Relaxed structures from a DFT study of Ag on Te's site in free-standing monolayer 2H-MoTe2

They can include metastable forms and reference structures, such as a clean host or a free molecule. Learned potentials proposed many of the starting structures, and made any amorphous part.

A slab (AgMo36Te71, charge +1), relaxed in rev-vdW-DF2:
108
Lattice="21.2289 0 0 -10.6145 18.3848 0 0 0 20" pbc="T T F"
Te 0 2.043 8.098
Te 3.53 2.066 8.139
Te 17.699 2.066 8.14
Te -1.785 5.089 8.139
Te 1.785 5.089 8.139
Te -8.869 17.359 8.139
Te 8.869 17.359 8.139
Te 10.614 2.049 8.221
Te 7.075 2.052 8.201
Te 14.154 2.052 8.201
Te 5.306 5.106 8.213
Te 8.847 5.111 8.215
Te 12.382 5.111 8.215
Te 15.923 5.107 8.213
Te -3.545 8.166 8.201
Te 0 8.155 8.209
Te 3.545 8.166 8.2
Te 7.08 8.171 8.214
Te 10.615 8.171 8.222
Te 14.149 8.171 8.214
Te -5.312 11.233 8.221
Te -1.772 11.231 8.206
Te 1.772 11.231 8.206
Te 5.312 11.233 8.22
Te 8.848 11.233 8.214
Te 12.382 11.233 8.214
Te -7.084 14.296 8.201
Te -3.544 14.3 8.206
Te 0 14.3 8.215
Te 3.544 14.3 8.206
Te 7.085 14.296 8.201
Te 10.615 14.301 8.213
Te -5.321 17.372 8.21
Te -1.772 17.369 8.206
Te 1.772 17.369 8.206
Te 5.321 17.372 8.21
Mo 0 0.039 9.92
Mo -1.734 3.045 9.921
Mo 1.734 3.045 9.921
Mo 3.465 0.043 9.968
Mo 7.069 0.018 10.012
Mo 10.614 -0.002 10.021
Mo 14.16 0.017 10.012
Mo 17.764 0.042 9.968
Mo 5.278 3.047 10.005
Mo 15.951 3.047 10.005
Mo 8.832 3.07 10.026
Mo 12.396 3.07 10.025
Mo 0 6.045 9.968
Mo -3.508 6.112 10.005
Mo 3.508 6.112 10.005
Mo 7.077 6.129 10.025
Mo 10.614 6.126 10.031
Mo 14.152 6.129 10.025
Mo -1.78 9.178 10.011
Mo 1.78 9.178 10.011
Mo 5.305 9.179 10.025
Mo 8.843 9.194 10.031
Mo 12.386 9.194 10.031
Mo 15.924 9.179 10.025
Mo 0 12.244 10.017
Mo -3.536 12.258 10.021
Mo 3.536 12.258 10.021
Mo 7.088 12.265 10.025
Mo 10.614 12.256 10.025
Mo 14.142 12.266 10.025
Mo -5.325 15.319 10.012
Mo -1.78 15.328 10.018
Mo 1.78 15.327 10.017
Mo 5.325 15.319 10.011
Mo -8.844 15.355 10.005
Mo 8.845 15.355 10.005
Te 3.453 2.046 11.793
Te 7.051 2.047 11.829
Te 10.614 2.045 11.828
Te 14.178 2.046 11.829
Te 17.776 2.046 11.793
Te -1.729 5.033 11.792
Te 1.729 5.033 11.793
Te 5.29 5.098 11.815
Te 8.841 5.106 11.842
Te 12.388 5.106 11.842
Te 15.938 5.098 11.815
Te -3.528 8.148 11.829
Te 0 8.115 11.787
Te 3.528 8.148 11.828
Te 7.073 8.168 11.841
Te 10.614 8.172 11.841
Te 14.156 8.168 11.842
Te -5.308 11.235 11.828
Te -1.768 11.222 11.827
Te 1.768 11.222 11.827
Te 5.308 11.235 11.827
Te 8.847 11.24 11.841
Te 12.382 11.24 11.841
Te -7.091 14.32 11.829
Te -3.549 14.307 11.827
Te 0 14.3 11.819
Te 3.55 14.307 11.827
Te 7.092 14.32 11.828
Te 10.615 14.319 11.815
Te -8.89 17.435 11.793
Te -5.356 17.392 11.787
Te -1.781 17.37 11.828
Te 1.781 17.37 11.827
Te 5.356 17.392 11.787
Te 8.89 17.436 11.793
Ag 0 2.04 11.902

A slab (AgMo36Te71, net moment 1 μB), relaxed in rev-vdW-DF2:
108
Lattice="21.2289 0 0 -10.6145 18.3848 0 0 0 20" pbc="T T F"
Te -1.786 5.131 8.134
Te -8.835 17.337 8.135
Te -0.02 2.032 8.151
Te 7.068 2.048 8.23
Te 10.61 2.047 8.248
Te 14.15 2.049 8.224
Te 3.519 2.057 8.18
Te 17.687 2.056 8.169
Te 1.772 5.083 8.182
Te 5.296 5.1 8.245
Te 8.839 5.107 8.245
Te 12.379 5.108 8.241
Te 15.922 5.11 8.232
Te -3.546 8.18 8.217
Te 0.001 8.168 8.229
Te 3.539 8.161 8.23
Te 7.073 8.165 8.245
Te 10.61 8.168 8.25
Te 14.148 8.173 8.233
Te -5.308 11.235 8.238
Te -1.768 11.239 8.224
Te 1.773 11.235 8.229
Te 5.309 11.229 8.248
Te 8.844 11.231 8.241
Te 12.382 11.231 8.234
Te -7.073 14.289 8.218
Te -3.535 14.299 8.224
Te 0.004 14.302 8.238
Te 3.543 14.299 8.232
Te 7.081 14.294 8.226
Te 10.617 14.298 8.233
Te -5.309 17.365 8.229
Te -1.767 17.367 8.229
Te 1.772 17.367 8.231
Te 5.318 17.369 8.231
Te 8.858 17.354 8.171
Mo -1.762 3.131 9.926
Mo -10.551 18.362 9.928
Mo 3.482 0.015 9.993
Mo 7.077 0.008 10.035
Mo 14.157 0.011 10.036
Mo 17.738 0.027 10.001
Mo 1.719 3.031 9.963
Mo 5.274 3.042 10.036
Mo 12.393 3.066 10.049
Mo 15.939 3.052 10.022
Mo -3.504 6.13 10.017
Mo -0.015 6.072 9.993
Mo 3.503 6.11 10.036
Mo 14.151 6.135 10.044
Mo -1.78 9.193 10.029
Mo 1.776 9.188 10.036
Mo 15.922 9.185 10.042
Mo 0.001 12.249 10.04
Mo -3.532 12.26 10.039
Mo 3.534 12.259 10.046
Mo 7.083 12.264 10.05
Mo 10.619 12.253 10.044
Mo 14.146 12.26 10.042
Mo -5.313 15.311 10.029
Mo -1.775 15.325 10.039
Mo 1.779 15.326 10.043
Mo 5.319 15.319 10.037
Mo 8.845 15.342 10.023
Mo -8.827 15.351 10.018
Mo 0 18.38 10.046
Mo 8.828 3.066 10.052
Mo 7.068 6.123 10.055
Mo 10.61 6.123 10.056
Mo 5.3 9.177 10.053
Mo 8.839 9.192 10.057
Mo 12.386 9.194 10.051
Te 3.446 2.027 11.818
Te 17.781 2.064 11.799
Te 1.71 5.033 11.816
Te -1.738 5.066 11.831
Te 5.279 5.09 11.846
Te 15.945 5.103 11.825
Te -0.004 8.132 11.81
Te -3.53 8.157 11.843
Te -5.305 11.237 11.845
Te -1.768 11.228 11.848
Te -7.084 14.314 11.843
Te -3.544 14.304 11.848
Te 0.001 14.3 11.843
Te 10.623 14.322 11.827
Te -8.864 17.413 11.832
Te -5.343 17.38 11.81
Te 5.347 17.386 11.819
Te 8.909 17.432 11.799
Ag -0.051 2.015 11.864
Te 7.048 2.038 11.854
Te 10.613 2.042 11.852
Te 14.18 2.046 11.85
Te 8.837 5.102 11.866
Te 12.391 5.106 11.861
Te 3.52 8.148 11.854
Te 7.068 8.165 11.866
Te 10.614 8.171 11.861
Te 14.158 8.17 11.86
Te 1.767 11.228 11.852
Te 5.306 11.234 11.852
Te 8.848 11.242 11.861
Te 12.385 11.24 11.86
Te 3.549 14.307 11.853
Te 7.093 14.321 11.851
Te -1.777 17.365 11.852
Te 1.781 17.369 11.852

A slab (AgMo36Te71, charge -1, net moment 2 μB), relaxed in rev-vdW-DF2:
108
Lattice="21.2289 0 0 -10.6145 18.3848 0 0 0 20" pbc="T T F"
Te 3.558 2.04 8.148
Te 17.671 2.041 8.149
Te -1.777 5.125 8.149
Te 1.777 5.126 8.148
Te -8.833 17.347 8.148
Te 8.833 17.347 8.148
Te 0 2.043 8.177
Te 7.083 2.042 8.215
Te 10.615 2.043 8.238
Te 14.146 2.042 8.216
Te 5.302 5.104 8.23
Te 8.845 5.107 8.233
Te 12.384 5.107 8.233
Te 15.927 5.104 8.23
Te -3.541 8.177 8.216
Te 0 8.176 8.22
Te 3.541 8.177 8.216
Te 7.076 8.171 8.233
Te 10.615 8.171 8.244
Te 14.153 8.171 8.233
Te -5.307 11.235 8.238
Te -1.769 11.24 8.219
Te 1.769 11.24 8.219
Te 5.307 11.235 8.238
Te 8.846 11.235 8.233
Te 12.384 11.235 8.233
Te -7.072 14.294 8.215
Te -3.534 14.296 8.219
Te 0 14.299 8.23
Te 3.534 14.297 8.219
Te 7.072 14.294 8.215
Te 10.615 14.305 8.229
Te -5.302 17.361 8.219
Te -1.764 17.361 8.219
Te 1.765 17.361 8.219
Te 5.303 17.361 8.22
Mo 1.808 3.087 9.921
Mo 19.421 3.087 9.922
Mo 10.614 18.339 9.92
Mo 3.511 0.015 9.99
Mo 7.086 0.002 10.025
Mo 14.143 0.002 10.025
Mo 17.718 0.015 9.99
Mo 5.292 3.036 10.013
Mo 15.937 3.036 10.014
Mo 8.836 3.064 10.04
Mo 12.393 3.064 10.04
Mo -3.507 6.129 10.014
Mo 0 6.097 9.991
Mo 3.507 6.129 10.013
Mo 7.076 6.128 10.038
Mo 10.615 6.122 10.047
Mo 14.153 6.128 10.038
Mo -5.303 9.184 10.04
Mo -1.776 9.199 10.025
Mo 1.776 9.199 10.025
Mo 5.303 9.185 10.039
Mo 8.84 9.196 10.046
Mo 12.39 9.196 10.046
Mo -7.081 12.264 10.039
Mo -3.529 12.262 10.036
Mo 0 12.251 10.033
Mo 3.529 12.262 10.036
Mo 7.081 12.264 10.039
Mo 10.615 12.257 10.037
Mo -8.829 15.347 10.013
Mo -5.304 15.311 10.025
Mo -1.773 15.323 10.033
Mo 1.774 15.323 10.033
Mo 5.304 15.311 10.025
Mo 8.829 15.347 10.013
Mo 0 18.374 10.036
Ag 0.001 2.042 11.781
Te 3.467 2.04 11.806
Te 7.054 2.038 11.838
Te 10.614 2.039 11.84
Te 14.175 2.038 11.839
Te 17.762 2.039 11.807
Te -1.731 5.047 11.807
Te 1.731 5.047 11.807
Te 5.279 5.09 11.815
Te 15.95 5.09 11.816
Te 0 8.143 11.806
Te -3.523 8.154 11.839
Te 3.523 8.153 11.839
Te -5.304 11.237 11.84
Te -1.766 11.23 11.844
Te 1.767 11.23 11.844
Te 5.304 11.237 11.84
Te -7.084 14.321 11.838
Te -3.541 14.304 11.844
Te 0 14.299 11.837
Te 3.542 14.304 11.844
Te 7.084 14.321 11.838
Te 10.615 14.332 11.815
Te -8.878 17.427 11.806
Te -5.331 17.377 11.806
Te -1.775 17.364 11.844
Te 1.775 17.364 11.844
Te 5.332 17.377 11.806
Te 8.879 17.426 11.806
Te 8.837 5.102 11.852
Te 12.392 5.102 11.852
Te 7.068 8.166 11.852
Te 10.615 8.171 11.85
Te 14.161 8.166 11.852
Te 8.846 11.245 11.852
Te 12.383 11.245 11.852

A slab (AgMo36Te71, charge -2, net moment 1 μB), relaxed in rev-vdW-DF2:
108
Lattice="21.2289 0 0 -10.6145 18.3848 0 0 0 20" pbc="T T F"
Te 3.587 2.016 8.135
Te -8.802 17.343 8.143
Te 7.088 2.035 8.23
Te 10.612 2.041 8.248
Te 14.135 2.041 8.227
Te 17.645 2.042 8.157
Te -0.014 2.051 8.204
Te -1.792 5.148 8.157
Te 1.754 5.094 8.201
Te 5.292 5.094 8.244
Te 8.838 5.106 8.246
Te 12.374 5.109 8.246
Te 15.914 5.111 8.236
Te -3.546 8.186 8.229
Te -0.003 8.181 8.223
Te 3.531 8.165 8.233
Te 14.146 8.178 8.246
Te -5.307 11.239 8.249
Te -1.766 11.24 8.231
Te 1.772 11.236 8.236
Te 12.38 11.243 8.247
Te -7.065 14.296 8.229
Te -3.521 14.29 8.226
Te 0.007 14.295 8.239
Te 3.537 14.295 8.235
Te 7.076 14.306 8.234
Te 10.617 14.32 8.245
Te -5.276 17.346 8.219
Te -1.752 17.353 8.225
Te 1.766 17.357 8.231
Te 5.297 17.361 8.224
Te 8.844 17.378 8.193
Te 7.069 8.168 8.255
Te 10.607 8.175 8.26
Te 5.308 11.234 8.255
Te 8.844 11.244 8.254
Mo 1.861 2.994 9.933
Mo 19.362 3.121 9.922
Mo -10.531 18.343 9.933
Mo 3.549 0.002 9.993
Mo 17.676 0.032 10.008
Mo 5.29 3.019 10.024
Mo 15.918 3.041 10.021
Mo -3.522 6.141 10.022
Mo -0.04 6.128 10.009
Mo 3.508 6.12 10.03
Mo 14.143 6.133 10.047
Mo -1.77 9.205 10.036
Mo 1.765 9.197 10.04
Mo -3.526 12.262 10.046
Mo 0.002 12.252 10.045
Mo -5.283 15.306 10.032
Mo -1.764 15.318 10.042
Mo 1.773 15.32 10.045
Mo 5.3 15.32 10.04
Mo -8.817 15.36 10.025
Mo 8.835 15.352 10.03
Mo -3.512 18.371 10.032
Mo 0.002 18.371 10.046
Mo 3.526 18.38 10.036
Mo 8.84 3.063 10.051
Mo 12.383 3.064 10.051
Mo 7.068 6.116 10.052
Mo 10.606 6.124 10.06
Mo -5.309 9.194 10.051
Mo 5.294 9.183 10.056
Mo 8.835 9.199 10.063
Mo 12.383 9.203 10.06
Mo -7.079 12.265 10.051
Mo 3.53 12.261 10.051
Mo 7.077 12.271 10.057
Mo 10.618 12.271 10.053
Ag -0.037 2.068 11.741
Te 3.491 2.001 11.843
Te 7.058 2.027 11.844
Te 14.167 2.037 11.848
Te 17.744 2.055 11.822
Te 1.711 5.005 11.781
Te -1.755 5.056 11.823
Te 5.269 5.073 11.829
Te 15.94 5.095 11.821
Te -3.526 8.162 11.847
Te -0.006 8.151 11.83
Te -7.074 14.326 11.844
Te 0.004 14.296 11.85
Te 10.623 14.351 11.829
Te -8.837 17.434 11.834
Te -5.31 17.365 11.814
Te 5.322 17.379 11.827
Te 8.898 17.46 11.789
Te 10.613 2.035 11.852
Te 8.831 5.099 11.865
Te 12.386 5.104 11.861
Te 3.512 8.144 11.854
Te 7.061 8.161 11.863
Te 10.61 8.174 11.863
Te 14.156 8.17 11.861
Te -5.303 11.241 11.852
Te -1.765 11.231 11.855
Te 1.767 11.228 11.857
Te 5.303 11.237 11.856
Te 8.846 11.254 11.864
Te 12.383 11.253 11.864
Te -3.53 14.3 11.855
Te 3.542 14.304 11.858
Te 7.085 14.334 11.853
Te -1.765 17.356 11.856
Te 1.775 17.362 11.855
